Relaxed structures: Fm-3m Al(111) on Cmcm ZrSi(001)

8 cells of Al(111) on 3 of ZrSi(001), with [3-2-1] along [310]; the film is strained by +1.9% and +0.3% in the plane and −0.7% along its normal. The learned potential PET-MAD placed the film on the substrate, for up to three pairs of terminations. DFT then relaxed up to 6 Å on each side of the interface, with the rest of the substrate held and the rest of the film rigid, and the same atoms of each slab alone.

The interface (48 Al, 21 Si and 21 Zr atoms), relaxed in r2SCAN+rVV10:
90
Lattice="5.6443 4.9663 0 -5.6443 4.9663 0 0 0 38.4" pbc="T T F"
Si -3.766 5.591 6.695
Si -0.003 5.591 6.695
Si 3.76 5.591 6.695
Zr -1.883 3.528 6.885
Zr 1.88 3.528 6.885
Zr -0.002 8.494 6.885
Zr -0.001 1.443 8.604
Si -3.763 4.204 8.645
Si 0 4.204 8.645
Si 3.762 4.204 8.645
Zr -1.882 6.409 8.604
Zr 1.881 6.409 8.604
Zr -1.881 3.521 10.509
Zr 1.882 3.521 10.509
Si -3.765 5.745 10.505
Si -0.002 5.745 10.505
Si 3.761 5.745 10.505
Zr 0 8.487 10.509
Zr 0 1.444 12.368
Si -3.763 4.194 12.368
Si 0 4.194 12.368
Si 3.763 4.194 12.368
Zr -1.881 6.411 12.368
Zr 1.881 6.411 12.368
Zr -1.882 3.531 14.238
Zr 1.882 3.531 14.238
Si -3.764 5.748 14.235
Si 0 5.74 14.231
Si 3.764 5.748 14.234
Zr 0 8.493 14.228
Zr 0 1.446 16.123
Si -3.782 4.196 16.101
Si 0 4.208 16.135
Si 3.782 4.196 16.101
Zr -1.868 6.397 16.11
Zr 1.868 6.397 16.11
Zr -1.923 3.565 17.934
Zr 1.923 3.565 17.935
Si -3.729 5.745 18.023
Si 3.73 5.745 18.023
Zr 0 8.585 17.983
Si 0 5.665 18.149
Al 0 1.945 19.617
Al -4.122 4.494 20.286
Al 4.123 4.494 20.286
Al -2.851 7.045 20.291
Al 2.852 7.045 20.291
Al 0.001 7.071 20.417
Al -1.349 4.587 20.46
Al 1.35 4.587 20.46
Al -1.38 1.264 22.486
Al 1.381 1.264 22.487
Al -2.826 3.718 22.605
Al 0.001 3.698 22.592
Al 2.827 3.718 22.605
Al -1.432 6.253 22.609
Al 1.433 6.253 22.609
Al 0.001 8.715 22.621
Al 0.001 0.418 24.841
Al -1.41 2.901 24.841
Al 1.412 2.901 24.841
Al -2.821 5.384 24.841
Al 0.001 5.384 24.841
Al 2.823 5.384 24.841
Al -1.41 7.867 24.841
Al 1.412 7.867 24.841
Al 0.001 2.073 27.122
Al -4.232 4.556 27.122
Al -1.41 4.556 27.122
Al 1.412 4.556 27.122
Al 4.234 4.556 27.122
Al -2.821 7.04 27.122
Al 0.001 7.04 27.122
Al 2.823 7.04 27.122
Al -2.818 3.719 29.398
Al 0.004 3.719 29.398
Al 2.826 3.719 29.398
Al -4.229 6.202 29.398
Al -1.407 6.202 29.398
Al 1.415 6.202 29.398
Al 4.237 6.202 29.398
Al 0.004 8.685 29.398
Al 0.003 0.399 31.702
Al -1.408 2.882 31.702
Al 1.414 2.882 31.702
Al -2.819 5.365 31.702
Al 0.003 5.365 31.702
Al 2.825 5.365 31.702
Al -1.408 7.848 31.702
Al 1.414 7.848 31.702

The slab of Cmcm ZrSi(001) alone (21 Si and 21 Zr atoms), relaxed in r2SCAN+rVV10:
42
Lattice="5.6443 4.9663 0 -5.6443 4.9663 0 0 0 25.6" pbc="T T F"
Si -3.766 5.591 7.128
Si -0.003 5.591 7.128
Si 3.76 5.591 7.128
Zr -1.883 3.528 7.317
Zr 1.88 3.528 7.317
Zr -0.002 8.494 7.317
Zr -0.001 1.443 9.036
Zr -1.882 6.409 9.036
Zr 1.881 6.409 9.036
Si -3.763 4.204 9.077
Si 0 4.204 9.077
Si 3.762 4.204 9.077
Zr -1.881 3.521 10.942
Zr 1.882 3.521 10.942
Si -3.765 5.745 10.938
Si -0.002 5.745 10.938
Si 3.761 5.745 10.938
Zr 0 8.487 10.942
Zr 0 1.444 12.8
Si -3.763 4.194 12.8
Si 0 4.194 12.8
Si 3.763 4.194 12.8
Zr -1.881 6.411 12.8
Zr 1.881 6.411 12.8
Zr -1.882 3.529 14.665
Zr 1.881 3.529 14.665
Si -3.763 5.746 14.66
Si 0 5.746 14.66
Si 3.763 5.746 14.66
Zr 0 8.495 14.665
Si -3.763 4.205 16.535
Si 0 4.205 16.535
Si 3.763 4.205 16.535
Zr 0 1.433 16.559
Zr -1.882 6.4 16.559
Zr 1.881 6.4 16.559
Zr -1.882 3.548 18.279
Zr 1.881 3.548 18.279
Zr 0 8.514 18.279
Si -3.763 5.622 18.493
Si -0.001 5.622 18.492
Si 3.762 5.622 18.493

The strained slab of Fm-3m Al(111) alone (48 Al atoms), relaxed in r2SCAN+rVV10:
48
Lattice="5.6443 4.9663 0 -5.6443 4.9663 0 0 0 25.6" pbc="T T F"
Al 0.002 2.096 7.147
Al -4.232 4.58 7.147
Al -1.409 4.58 7.147
Al 1.413 4.58 7.147
Al 4.235 4.58 7.147
Al -2.821 7.063 7.147
Al 0.002 7.063 7.147
Al 2.824 7.063 7.147
Al -1.41 1.25 9.407
Al 1.412 1.25 9.407
Al -2.821 3.733 9.407
Al 0.001 3.733 9.407
Al 2.823 3.733 9.407
Al -1.41 6.216 9.407
Al 1.412 6.216 9.407
Al 0.001 8.699 9.407
Al 0.001 0.432 11.66
Al -1.41 2.916 11.66
Al 1.412 2.916 11.66
Al -2.821 5.399 11.66
Al 0.001 5.399 11.66
Al 2.823 5.399 11.66
Al -1.41 7.882 11.66
Al 1.412 7.882 11.66
Al 0.001 2.088 13.94
Al -4.232 4.571 13.94
Al -1.41 4.571 13.94
Al 1.412 4.571 13.94
Al 4.234 4.571 13.94
Al -2.821 7.054 13.94
Al 0.001 7.054 13.94
Al 2.823 7.054 13.94
Al -1.407 1.25 16.217
Al 1.415 1.251 16.217
Al -2.818 3.734 16.217
Al 0.004 3.734 16.217
Al 2.826 3.734 16.217
Al -1.407 6.217 16.217
Al 1.415 6.217 16.217
Al 0.004 8.7 16.217
Al 0.003 0.414 18.52
Al -1.408 2.897 18.52
Al 1.414 2.897 18.52
Al -2.819 5.38 18.52
Al 0.003 5.38 18.52
Al 2.825 5.38 18.52
Al -1.408 7.863 18.52
Al 1.414 7.863 18.52
